Relaxed structures: Pnma TiSi(110) on C2/c Cu6Sn5(100)

2 cells of TiSi(110) on 1 of Cu6Sn5(100), with [1-10] along [010]; the film is strained by −1.5% and −2.8% in the plane and +1.1% along its normal. The learned potential PET-MAD placed the film on the substrate, for up to three pairs of terminations. DFT then relaxed up to 6 Å on each side of the interface, with the rest of the substrate held and the rest of the film rigid, and the same atoms of each slab alone.

The interface (36 Cu, 32 Si, 30 Sn and 32 Ti atoms), relaxed in r2SCAN+rVV10:
130
Lattice="7.2367 0 0 0 9.8239 0 0 0 43.2" pbc="T T F"
Sn 4.704 1.165 7.42
Sn 2.517 6.07 7.423
Cu 3.947 3.731 7.49
Cu 3.28 8.64 7.491
Sn 6.374 4.41 8.133
Sn 0.853 9.327 8.132
Cu 7.101 1.897 8.496
Cu 0.128 6.81 8.494
Sn 2.405 2.675 9.24
Sn 4.831 7.585 9.236
Cu 3.351 0.115 9.567
Cu 3.882 5.029 9.568
Sn 5.718 0.816 10.485
Cu 0.048 3.306 10.531
Sn 1.518 5.736 10.486
Cu 7.185 8.218 10.531
Cu 1.111 0.79 10.581
Cu 6.124 5.702 10.582
Cu 3.395 1.439 11.689
Sn 4.825 3.691 11.694
Cu 3.841 6.352 11.687
Sn 2.413 8.604 11.694
Cu 0.027 4.661 12.633
Cu 7.21 9.573 12.633
Sn 1.123 2.227 12.852
Sn 6.113 7.139 12.852
Sn 4.742 0.231 13.637
Sn 2.495 5.144 13.637
Cu 3.591 2.709 13.857
Cu 3.646 7.621 13.857
Sn 6.066 3.627 14.783
Sn 1.171 8.539 14.783
Cu 7.058 1.012 14.852
Cu 0.179 5.924 14.852
Sn 2.182 1.638 15.95
Cu 4.794 1.638 15.95
Cu 3.618 4.094 15.95
Cu 2.443 6.55 15.95
Sn 5.054 6.55 15.95
Cu 3.618 9.006 15.95
Cu 7.058 2.265 17.048
Cu 0.179 7.176 17.048
Sn 1.171 4.561 17.117
Sn 6.066 9.473 17.117
Cu 3.634 0.565 18.038
Cu 3.681 5.485 18.025
Sn 4.769 3.055 18.24
Sn 2.526 7.993 18.229
Sn 1.166 1.058 19.003
Sn 6.141 5.995 19.105
Cu 0.033 8.455 19.192
Cu 7.187 3.495 19.257
Sn 2.483 4.437 20.135
Cu 3.533 1.841 20.219
Cu 3.864 6.825 20.194
Sn 4.862 9.371 20.212
Sn 1.438 7.368 21.119
Cu 1.254 2.399 21.278
Cu 0.14 4.856 21.293
Cu 0.081 9.757 21.271
Sn 5.815 2.662 21.474
Cu 5.972 7.475 21.699
Sn 2.843 0.616 22.489
Sn 4.358 5.476 22.454
Cu 3.279 3.21 22.554
Cu 3.531 8.01 22.578
Si 0.142 1.202 23.211
Si 0.169 6.085 23.241
Ti 0.812 3.599 23.746
Ti 0.831 8.518 23.703
Ti 5.274 2.316 24.301
Ti 5.342 7.229 24.402
Si 5.933 9.629 24.435
Si 6.015 4.693 24.63
Si 2.834 7.118 24.715
Si 2.828 2.265 24.776
Ti 3.599 4.718 25.287
Ti 3.581 9.633 25.256
Ti 0.787 1.099 25.737
Ti 0.792 6.006 25.738
Si 1.509 3.622 26.192
Si 1.521 8.518 26.153
Si 5.615 1.117 26.463
Si 5.622 6.039 26.532
Ti 6.327 3.517 26.914
Ti 6.338 8.451 26.866
Ti 3.521 2.255 27.324
Ti 3.518 7.173 27.32
Si 4.229 4.641 27.788
Si 4.242 9.556 27.774
Si 1.111 2.195 28.049
Si 1.106 7.118 28.041
Ti 1.824 4.728 28.482
Ti 1.831 9.633 28.469
Ti 6.26 1.085 28.953
Ti 6.26 5.996 28.953
Si 6.98 3.611 29.379
Si 6.98 8.523 29.379
Si 3.854 1.163 29.657
Si 3.854 6.075 29.657
Ti 4.582 3.548 30.084
Ti 4.582 8.46 30.084
Ti 1.774 2.27 30.535
Ti 1.774 7.182 30.535
Si 2.499 4.648 30.96
Si 2.499 9.56 30.96
Si 6.607 2.183 31.227
Si 6.607 7.095 31.227
Ti 0.1 4.719 31.695
Ti 0.1 9.631 31.695
Ti 4.533 1.079 32.151
Ti 4.533 5.991 32.151
Si 5.252 3.576 32.533
Si 5.252 8.489 32.533
Si 2.115 1.145 32.823
Si 2.115 6.057 32.823
Ti 2.852 3.536 33.247
Ti 2.852 8.448 33.247
Ti 0.073 2.295 33.655
Ti 0.073 7.207 33.655
Si 0.8 4.709 34.303
Si 0.8 9.621 34.303
Si 4.988 2.287 34.603
Si 4.988 7.199 34.603
Ti 5.576 4.773 34.695
Ti 5.576 9.685 34.695
Ti 2.887 1.099 35.193
Ti 2.887 6.011 35.193
Si 3.455 3.565 35.819
Si 3.455 8.477 35.819

The strained slab of Pnma TiSi(110) alone (32 Si and 32 Ti atoms), relaxed in r2SCAN+rVV10:
64
Lattice="7.2367 0 0 0 9.8239 0 0 0 25.6" pbc="T T F"
Si 0.224 1.131 6.485
Si 0.224 6.043 6.485
Ti 0.816 3.562 7.097
Ti 0.816 8.474 7.097
Ti 5.35 2.318 7.59
Ti 5.35 7.23 7.59
Si 5.93 4.734 7.669
Si 5.93 9.646 7.669
Si 2.891 2.223 7.993
Si 2.892 7.135 7.993
Ti 3.62 4.723 8.635
Ti 3.62 9.635 8.635
Ti 0.831 1.059 9.035
Ti 0.831 5.971 9.035
Si 1.57 3.584 9.469
Si 1.57 8.496 9.469
Si 5.658 1.114 9.753
Si 5.658 6.026 9.753
Ti 6.379 3.53 10.134
Ti 6.379 8.442 10.134
Ti 3.573 2.258 10.609
Ti 3.573 7.17 10.609
Si 4.301 4.643 11.083
Si 4.301 9.555 11.083
Si 1.149 2.19 11.33
Si 1.149 7.102 11.33
Ti 1.877 4.719 11.753
Ti 1.877 9.631 11.753
Ti 6.303 1.086 12.234
Ti 6.303 5.998 12.234
Si 7.023 3.612 12.66
Si 7.023 8.524 12.66
Si 3.897 1.164 12.938
Si 3.897 6.076 12.938
Ti 4.625 3.55 13.365
Ti 4.625 8.462 13.365
Ti 1.817 2.271 13.815
Ti 1.817 7.183 13.815
Si 2.542 4.65 14.241
Si 2.542 9.562 14.241
Si 6.65 2.184 14.508
Si 6.65 7.096 14.508
Ti 0.143 4.721 14.975
Ti 0.143 9.633 14.975
Ti 4.576 1.08 15.432
Ti 4.576 5.992 15.432
Si 5.295 3.578 15.814
Si 5.295 8.49 15.814
Si 2.158 1.146 16.103
Si 2.158 6.058 16.103
Ti 2.895 3.538 16.528
Ti 2.895 8.45 16.528
Ti 0.116 2.297 16.936
Ti 0.116 7.209 16.936
Si 0.843 4.711 17.584
Si 0.843 9.623 17.584
Si 5.031 2.289 17.884
Si 5.031 7.201 17.884
Ti 5.619 4.774 17.976
Ti 5.619 9.687 17.976
Ti 2.93 1.101 18.473
Ti 2.93 6.013 18.473
Si 3.499 3.567 19.1
Si 3.499 8.479 19.1

The interface (36 Cu, 32 Si, 30 Sn and 32 Ti atoms), relaxed in r2SCAN+rVV10:
130
Lattice="7.2367 0 0 0 9.8239 0 0 0 43.2" pbc="T T F"
Sn 4.704 1.165 7.59
Sn 2.517 6.07 7.593
Cu 3.947 3.731 7.661
Cu 3.28 8.64 7.661
Sn 6.374 4.41 8.303
Sn 0.853 9.327 8.303
Cu 7.101 1.897 8.667
Cu 0.128 6.81 8.665
Sn 2.405 2.675 9.41
Sn 4.831 7.585 9.406
Cu 3.351 0.115 9.738
Cu 3.882 5.029 9.739
Sn 5.718 0.816 10.655
Cu 0.048 3.306 10.702
Sn 1.518 5.736 10.657
Cu 7.185 8.218 10.701
Cu 1.111 0.79 10.751
Cu 6.124 5.702 10.752
Cu 3.395 1.439 11.859
Sn 4.825 3.691 11.864
Cu 3.841 6.352 11.857
Sn 2.413 8.604 11.864
Cu 0.027 4.661 12.803
Cu 7.21 9.573 12.803
Sn 1.123 2.227 13.022
Sn 6.113 7.139 13.022
Sn 4.742 0.231 13.808
Sn 2.495 5.144 13.808
Cu 3.591 2.709 14.027
Cu 3.646 7.621 14.027
Cu 7.058 1.012 15.022
Sn 6.066 3.627 14.953
Cu 0.179 5.924 15.022
Sn 1.171 8.539 14.953
Sn 2.182 1.638 16.12
Cu 4.794 1.638 16.12
Cu 3.618 4.094 16.12
Cu 2.443 6.55 16.12
Sn 5.054 6.55 16.12
Cu 3.618 9.006 16.12
Cu 7.058 2.265 17.218
Cu 0.179 7.176 17.218
Sn 1.171 4.561 17.287
Sn 6.066 9.473 17.287
Cu 3.69 5.507 18.139
Cu 3.641 0.547 18.194
Sn 4.77 3.079 18.376
Sn 2.505 7.979 18.411
Sn 1.166 1.055 19.239
Sn 6.07 6.006 19.331
Cu 0.055 8.495 19.411
Cu 7.153 3.535 19.457
Sn 2.371 4.376 20.093
Cu 3.557 1.843 20.326
Cu 3.706 6.687 20.402
Sn 4.804 9.203 20.367
Sn 1.231 7.128 21.3
Sn 5.861 2.274 21.543
Cu 1.294 2.56 21.534
Cu 7.018 4.769 21.772
Cu 7.092 9.461 21.852
Cu 5.663 7.26 21.964
Sn 2.722 0.462 22.383
Sn 4.202 4.882 22.365
Cu 2.894 7.533 23.469
Cu 2.852 2.758 23.646
Ti 0.268 1.61 23.796
Si 1.006 4.11 23.791
Ti 0.308 6.528 23.82
Si 1.004 8.968 23.958
Si 5.048 1.527 24.209
Si 5.103 6.54 24.229
Ti 5.832 4.073 24.695
Ti 5.838 8.995 24.731
Ti 3.023 5.287 25.205
Ti 3.024 0.399 25.267
Si 3.757 7.847 25.638
Si 3.806 2.916 25.706
Si 0.623 0.434 25.945
Si 0.634 5.318 25.924
Ti 1.336 2.843 26.292
Ti 1.325 7.744 26.299
Ti 5.765 1.568 26.795
Ti 5.769 6.484 26.775
Si 6.475 3.96 27.217
Si 6.476 8.871 27.232
Si 3.348 1.514 27.532
Si 3.349 6.423 27.498
Ti 4.068 8.956 27.946
Ti 4.067 4.05 27.955
Ti 1.259 0.4 28.414
Ti 1.258 5.313 28.402
Si 1.966 2.926 28.811
Si 1.973 7.832 28.808
Si 6.082 0.467 29.11
Si 6.083 5.38 29.104
Ti 6.794 2.863 29.536
Ti 6.794 7.775 29.536
Ti 3.992 1.582 30.006
Ti 3.992 6.494 30.006
Si 4.721 3.968 30.435
Si 4.721 8.88 30.435
Si 1.585 1.513 30.695
Si 1.585 6.425 30.695
Ti 2.301 4.043 31.103
Ti 2.301 8.955 31.103
Ti 6.756 0.401 31.61
Ti 6.756 5.313 31.61
Si 0.226 2.9 32.016
Si 0.226 7.812 32.016
Si 4.359 0.493 32.261
Si 4.359 5.405 32.261
Ti 5.082 2.862 32.736
Ti 5.082 7.774 32.736
Ti 2.283 1.609 33.16
Ti 2.283 6.521 33.16
Si 2.989 4.013 33.558
Si 2.989 8.925 33.558
Si 7.173 1.555 34.066
Si 7.173 6.467 34.066
Ti 0.591 4.056 34.223
Ti 0.591 8.967 34.223
Ti 5.015 0.392 34.68
Ti 5.015 5.304 34.68
Si 5.787 2.926 35.359
Si 5.787 7.838 35.359
Si 2.547 0.337 35.548
Si 2.547 5.249 35.548
Ti 3.333 2.784 35.655
Ti 3.333 7.696 35.655

The strained slab of Pnma TiSi(110) alone (32 Si and 32 Ti atoms), relaxed in r2SCAN+rVV10:
64
Lattice="7.2367 0 0 0 9.8239 0 0 0 25.6" pbc="T T F"
Ti 0.315 1.613 6.888
Ti 0.315 6.526 6.888
Si 1.106 4.068 6.985
Si 1.106 8.98 6.985
Si 5.111 1.45 7.204
Si 5.11 6.362 7.204
Ti 5.89 4.006 7.859
Ti 5.89 8.918 7.86
Ti 3.053 0.335 8.307
Ti 3.053 5.247 8.307
Si 3.728 2.844 8.485
Si 3.728 7.756 8.485
Si 0.656 0.382 8.989
Si 0.656 5.294 8.989
Ti 1.356 2.791 9.355
Ti 1.355 7.703 9.355
Ti 5.808 1.537 9.828
Ti 5.808 6.449 9.828
Si 6.52 3.921 10.3
Si 6.52 8.832 10.3
Si 3.408 1.511 10.53
Si 3.408 6.423 10.53
Ti 4.11 4.013 10.953
Ti 4.11 8.925 10.953
Ti 1.325 0.364 11.438
Ti 1.325 5.276 11.438
Si 2.033 2.889 11.85
Si 2.033 7.801 11.85
Si 6.138 0.435 12.148
Si 6.138 5.347 12.148
Ti 6.854 2.824 12.57
Ti 6.854 7.735 12.57
Ti 4.052 1.543 13.04
Ti 4.052 6.455 13.04
Si 4.78 3.929 13.469
Si 4.78 8.841 13.469
Si 1.644 1.474 13.729
Si 1.644 6.386 13.729
Ti 2.36 4.004 14.136
Ti 2.36 8.916 14.136
Ti 6.816 0.361 14.644
Ti 6.816 5.273 14.644
Si 0.285 2.861 15.049
Si 0.285 7.773 15.049
Si 4.418 0.454 15.294
Si 4.418 5.366 15.294
Ti 5.141 2.823 15.77
Ti 5.141 7.735 15.77
Ti 2.342 1.569 16.194
Ti 2.342 6.481 16.194
Si 3.048 3.974 16.592
Si 3.048 8.886 16.592
Si 7.232 1.515 17.1
Si 7.232 6.427 17.1
Ti 0.65 4.016 17.256
Ti 0.65 8.928 17.256
Ti 5.075 0.353 17.714
Ti 5.075 5.265 17.714
Si 5.846 2.886 18.392
Si 5.846 7.798 18.392
Si 2.606 0.298 18.582
Si 2.606 5.21 18.582
Ti 3.392 2.744 18.688
Ti 3.392 7.656 18.688

The interface (36 Cu, 32 Si, 30 Sn and 32 Ti atoms), relaxed in r2SCAN+rVV10:
130
Lattice="7.2367 0 0 0 9.8239 0 0 0 43.2" pbc="T T F"
Sn 6.235 1.879 7.293
Sn 1.001 6.79 7.289
Cu 0.126 4.213 7.617
Cu 7.111 9.12 7.619
Sn 4.963 4.848 8.389
Sn 2.27 9.757 8.388
Cu 4.841 0.044 8.562
Cu 3.761 2.361 8.565
Cu 2.394 4.956 8.562
Cu 3.477 7.271 8.567
Sn 1.247 2.819 9.559
Sn 5.989 7.73 9.558
Cu 7.097 0.613 9.679
Cu 0.14 5.525 9.679
Cu 3.629 3.85 10.598
Cu 3.606 8.762 10.599
Sn 4.806 1.417 10.86
Sn 2.433 6.328 10.86
Sn 6.087 4.31 11.573
Sn 1.151 9.222 11.573
Cu 0.021 1.913 11.827
Cu 7.216 6.828 11.825
Sn 2.448 2.809 12.737
Sn 4.789 7.721 12.737
Cu 3.44 0.194 12.806
Cu 3.797 5.106 12.806
Cu 1.175 0.82 13.904
Sn 5.801 0.82 13.904
Cu 0 3.276 13.904
Sn 1.436 5.732 13.904
Cu 6.062 5.732 13.904
Cu 0 8.188 13.904
Cu 3.44 1.447 15.002
Cu 3.797 6.359 15.002
Sn 4.789 3.743 15.071
Sn 2.448 8.655 15.071
Cu 0.027 4.661 15.997
Cu 7.21 9.573 15.997
Sn 1.123 2.227 16.216
Sn 6.113 7.139 16.216
Sn 4.742 0.231 17.002
Sn 2.495 5.144 17.002
Cu 3.591 2.709 17.221
Cu 3.646 7.621 17.221
Sn 6.057 3.654 18.114
Sn 1.176 8.533 18.139
Cu 7.059 0.974 18.191
Cu 0.214 5.913 18.201
Cu 3.606 4.166 19.241
Sn 2.189 1.624 19.282
Cu 4.812 1.607 19.26
Sn 5.086 6.572 19.266
Cu 3.608 9.008 19.307
Cu 2.455 6.594 19.371
Cu 7.109 2.325 20.269
Cu 0.16 7.218 20.371
Sn 1.179 4.573 20.496
Sn 6.056 9.49 20.553
Sn 4.893 3.175 21.336
Cu 3.708 0.564 21.364
Cu 3.597 5.442 21.369
Sn 2.448 8.111 21.626
Sn 1.064 1.21 22.407
Sn 6.6 6.116 22.642
Cu 7.153 3.601 22.69
Cu 7.211 8.685 22.731
Si 3.95 6.619 23.344
Si 3.908 1.709 23.367
Ti 4.624 9.048 23.823
Ti 4.618 4.15 23.884
Ti 1.839 7.761 24.436
Ti 1.861 2.843 24.503
Si 2.48 5.244 24.567
Si 2.564 0.298 24.752
Si 6.608 2.708 24.834
Si 6.624 7.702 24.897
Ti 0.162 0.32 25.439
Ti 0.127 5.238 25.395
Ti 4.58 1.608 25.868
Ti 4.572 6.53 25.874
Si 5.31 4.118 26.298
Si 5.29 9.053 26.299
Si 2.174 1.648 26.649
Si 2.159 6.553 26.6
Ti 2.882 4.061 26.999
Ti 2.878 8.954 27.045
Ti 0.07 2.777 27.448
Ti 0.068 7.696 27.453
Si 0.788 0.254 27.926
Si 0.789 5.165 27.906
Si 4.891 2.722 28.175
Si 4.895 7.634 28.176
Ti 5.613 0.335 28.605
Ti 5.613 5.245 28.598
Ti 2.807 1.607 29.086
Ti 2.807 6.518 29.086
Si 3.527 4.133 29.511
Si 3.527 9.044 29.511
Si 0.401 1.685 29.789
Si 0.401 6.597 29.789
Ti 1.129 4.07 30.216
Ti 1.129 8.982 30.216
Ti 5.558 2.792 30.667
Ti 5.558 7.704 30.667
Si 6.283 0.258 31.092
Si 6.283 5.17 31.092
Si 3.155 2.705 31.359
Si 3.155 7.617 31.359
Ti 3.884 0.329 31.827
Ti 3.884 5.241 31.827
Ti 1.08 1.601 32.283
Ti 1.08 6.513 32.283
Si 1.799 4.098 32.665
Si 1.799 9.011 32.665
Si 5.899 1.667 32.955
Si 5.899 6.579 32.955
Ti 6.636 4.058 33.379
Ti 6.636 8.97 33.379
Ti 3.857 2.817 33.788
Ti 3.857 7.729 33.788
Si 4.584 0.32 34.435
Si 4.584 5.231 34.435
Si 1.536 2.809 34.735
Si 1.536 7.721 34.735
Ti 2.123 0.383 34.827
Ti 2.123 5.295 34.827
Ti 6.671 1.621 35.325
Ti 6.671 6.533 35.325
Si 0.003 4.087 35.951
Si 0.003 8.999 35.951
